Relaxed surfaces of CaZnMnP2 (P3m1)

Miller indices refer to the conventional cell with roughly a = 4.1 Å, c = 6.8 Å. A slab's termination, or an adsorbate's site, needn't be the most stable one. Unless it was free, the lattice is the bulk crystal's, which may come from another functional.

A (01-11) slab (16 Ca, 16 Mn, 32 P and 16 Zn atoms), relaxed in r2SCAN with the first 40 atoms held:
80
Lattice="8.0494 0 0 0 15.3551 0 0 0 26.1864" pbc="T T F"
Mn 2.023 1.757 10.623
Mn 6.047 1.757 10.623
Mn 4.014 9.435 10.623
Mn 8.039 9.435 10.623
P 4.016 0.565 11.306
P 8.041 0.565 11.306
P 2.021 8.242 11.306
P 6.046 8.242 11.306
Ca 0.004 6.108 11.528
Ca 4.028 6.108 11.528
Ca 2.009 13.785 11.528
Ca 6.034 13.785 11.528
P 2.012 3.971 11.745
P 6.037 3.971 11.745
P 0 11.648 11.745
P 4.025 11.648 11.745
Zn 4.022 2.788 12.451
Zn 8.047 2.788 12.451
Zn 2.015 10.465 12.451
Zn 6.039 10.465 12.451
Mn 4.014 0.169 13.735
Mn 8.039 0.169 13.735
Mn 2.023 7.847 13.735
Mn 6.047 7.847 13.735
P 4.016 6.654 14.419
P 8.041 6.654 14.419
P 2.021 14.331 14.419
P 6.046 14.331 14.419
Ca 2.009 4.519 14.64
Ca 6.034 4.519 14.64
Ca 0.004 12.197 14.64
Ca 4.028 12.197 14.64
P 0 2.382 14.857
P 4.025 2.382 14.857
P 2.012 10.06 14.857
P 6.037 10.06 14.857
Zn 2.015 1.199 15.564
Zn 6.039 1.199 15.564
Zn 4.022 8.877 15.564
Zn 8.047 8.877 15.564
Mn 0 3.334 7.801
Mn 4.025 3.334 7.801
Mn 2.012 11.012 7.801
Mn 6.037 11.012 7.801
P 2.029 2.126 8.151
P 6.054 2.126 8.151
P 4.008 9.804 8.151
P 8.032 9.804 8.151
Ca 0.007 -0.002 8.446
Ca 4.032 -0.002 8.446
Ca 2.005 7.676 8.446
Ca 6.03 7.676 8.446
P 0 5.587 8.596
P 4.025 5.587 8.596
P 2.012 13.264 8.596
P 6.037 13.264 8.596
Zn 2.015 4.461 9.374
Zn 6.04 4.461 9.374
Zn 4.022 12.139 9.374
Zn 8.047 12.139 9.374
Mn 0.003 6.179 16.829
Mn 4.027 6.179 16.829
Mn 2.01 13.857 16.829
Mn 6.035 13.857 16.829
P 2.007 5.041 17.589
P 6.031 5.041 17.589
P 0.006 12.719 17.589
P 4.03 12.719 17.589
Ca 4.022 2.955 17.73
Ca 8.047 2.955 17.73
Ca 2.015 10.632 17.73
Ca 6.04 10.632 17.73
P 2.012 0.837 18.001
P 6.036 0.837 18.001
P 0.001 8.515 18.001
P 4.025 8.515 18.001
Zn 2.014 7.329 18.185
Zn 6.038 7.329 18.185
Zn 4.023 15.007 18.185
Zn 8.048 15.007 18.185

A (11-20) slab (12 Ca, 12 Mn, 24 P and 12 Zn atoms), relaxed in r2SCAN:
60
Lattice="6.9889 0 0 0.0095 13.6772 0 0 0 25.0887" pbc="T T F"
P 2.294 1.889 7.478
P 4.718 5.032 7.455
P 2.299 8.727 7.478
P 4.723 11.871 7.455
Ca 0.028 0.007 7.605
Mn 4.566 2.623 7.607
Ca 0.033 6.846 7.605
Mn 4.57 9.462 7.607
Zn 2.556 4.219 7.891
Zn 2.561 11.058 7.891
Ca 3.488 0.033 9.436
Ca 3.493 6.872 9.436
P 5.821 1.788 9.476
Mn 1.153 2.561 9.515
Zn 5.779 4.339 9.491
P 1.124 5.079 9.543
P 5.826 8.626 9.476
Mn 1.157 9.4 9.515
Zn 5.783 11.177 9.491
P 1.129 11.917 9.543
Mn 4.658 2.568 11.53
P 4.649 5.051 11.537
Mn 4.662 9.407 11.53
P 4.654 11.89 11.537
Ca 6.972 0.025 11.568
P 2.312 1.826 11.559
Zn 2.33 4.319 11.564
Ca 6.976 6.864 11.568
P 2.317 8.664 11.559
Zn 2.334 11.158 11.564
Ca 3.477 0.025 13.52
P 5.807 1.826 13.53
Zn 5.824 4.319 13.525
Ca 3.482 6.864 13.52
P 5.812 8.664 13.53
Zn 5.829 11.158 13.525
Mn 1.163 2.568 13.558
P 1.155 5.051 13.552
Mn 1.168 9.407 13.558
P 1.16 11.89 13.552
P 4.619 5.079 15.546
P 4.623 11.917 15.546
P 2.327 1.788 15.613
Mn 4.647 2.561 15.573
Zn 2.284 4.339 15.598
P 2.332 8.626 15.613
Mn 4.652 9.4 15.573
Zn 2.289 11.177 15.598
Ca 6.982 0.033 15.653
Ca 6.987 6.872 15.653
Zn 6.051 4.219 17.198
Zn 6.055 11.058 17.198
Ca 3.523 0.007 17.484
Mn 1.071 2.623 17.481
Ca 3.527 6.846 17.484
Mn 1.076 9.462 17.481
P 5.788 1.889 17.611
P 1.224 5.032 17.634
P 5.793 8.727 17.611
P 1.228 11.871 17.634

A (0001) slab (8 Ca, 8 Mn, 16 P and 8 Zn atoms), relaxed in r2SCAN with the first 16 atoms held:
40
Lattice="6.9889 0 0 0 8.0494 0 0 0 26.9484" pbc="T T F"
P 4.652 0 11.867
P 1.158 2.012 11.867
P 4.652 4.025 11.867
P 1.158 6.037 11.867
Zn 2.325 0.002 12.6
Zn 5.819 2.01 12.6
Zn 2.325 4.027 12.6
Zn 5.819 6.035 12.6
Mn 4.659 0.01 14.349
Mn 1.164 2.002 14.349
Mn 4.659 4.035 14.349
Mn 1.164 6.027 14.349
P 2.316 0.009 15.1
P 5.81 2.004 15.1
P 2.316 4.033 15.1
P 5.81 6.028 15.1
Mn 4.654 0.016 7.621
Mn 1.159 1.996 7.621
Mn 4.654 4.041 7.621
Mn 1.159 6.021 7.621
P 5.814 2.017 8.195
P 2.32 4.02 8.195
P 5.814 6.041 8.195
P 2.32 8.045 8.195
Ca 3.486 2.015 10.066
Ca 6.98 4.022 10.066
Ca 3.486 6.04 10.066
Ca 6.98 8.046 10.066
Ca 3.484 2.017 16.907
Ca 6.978 4.02 16.907
Ca 3.484 6.041 16.907
Ca 6.978 8.045 16.907
P 4.647 0 18.817
P 1.152 2.012 18.817
P 4.647 4.025 18.817
P 1.152 6.037 18.817
Zn 2.319 0 19.164
Zn 5.813 2.012 19.164
Zn 2.319 4.025 19.164
Zn 5.813 6.037 19.164

A (01-12) slab (12 Ca, 12 Mn, 24 P and 12 Zn atoms), relaxed in r2SCAN with the first 20 atoms held:
60
Lattice="8.0494 0 0 4.0247 9.7747 0 0 0 28.1888" pbc="T T F"
P 4.025 0.205 12.4
P 8.049 0.205 12.4
Zn 6.039 8.633 12.693
Zn 10.064 8.633 12.693
Ca 2.009 2.3 12.874
Ca 6.034 2.3 12.874
Mn 6.047 5.742 13.076
Mn 10.072 5.742 13.076
P 4.016 4.393 13.344
P 8.041 4.393 13.344
P 6.037 7.482 14.844
P 10.062 7.482 14.844
Zn 4.022 6.136 15.138
Zn 8.047 6.136 15.138
Ca 4.028 9.577 15.319
Ca 8.053 9.577 15.319
Mn 4.014 3.245 15.521
Mn 8.039 3.245 15.521
P 2.021 1.897 15.789
P 6.046 1.897 15.789
P 4.022 5.208 7.543
P 8.046 5.208 7.543
Ca 6.028 7.225 7.935
Ca 10.053 7.225 7.935
Zn 2.009 4.152 8.017
Zn 6.034 4.152 8.017
Mn 2.009 0.844 8.352
Mn 6.034 0.844 8.352
P 4.004 9.381 8.359
P 8.029 9.381 8.359
P 2.008 2.667 9.924
P 6.032 2.667 9.924
Zn 4.019 1.352 10.261
Zn 8.043 1.352 10.261
Ca 4.025 4.828 10.439
Ca 8.05 4.828 10.439
Mn 4.015 8.265 10.583
Mn 8.04 8.265 10.583
P 6.046 6.918 10.906
P 10.071 6.918 10.906
P 4.023 4.975 17.289
P 8.048 4.975 17.289
Zn 2.013 3.648 17.587
Zn 6.038 3.648 17.587
Ca 6.034 7.05 17.791
Ca 10.058 7.05 17.791
Mn 2.02 0.745 17.939
Mn 6.045 0.745 17.939
P 4.024 9.2 18.296
P 8.049 9.2 18.296
Zn 4.026 1.398 19.625
Zn 8.051 1.398 19.625
P 2.013 2.544 19.788
P 6.038 2.544 19.788
Ca 4.018 4.671 20.255
Ca 8.043 4.671 20.255
Mn 4.018 7.867 20.385
Mn 8.043 7.867 20.385
P 6.026 6.65 20.673
P 10.05 6.65 20.673
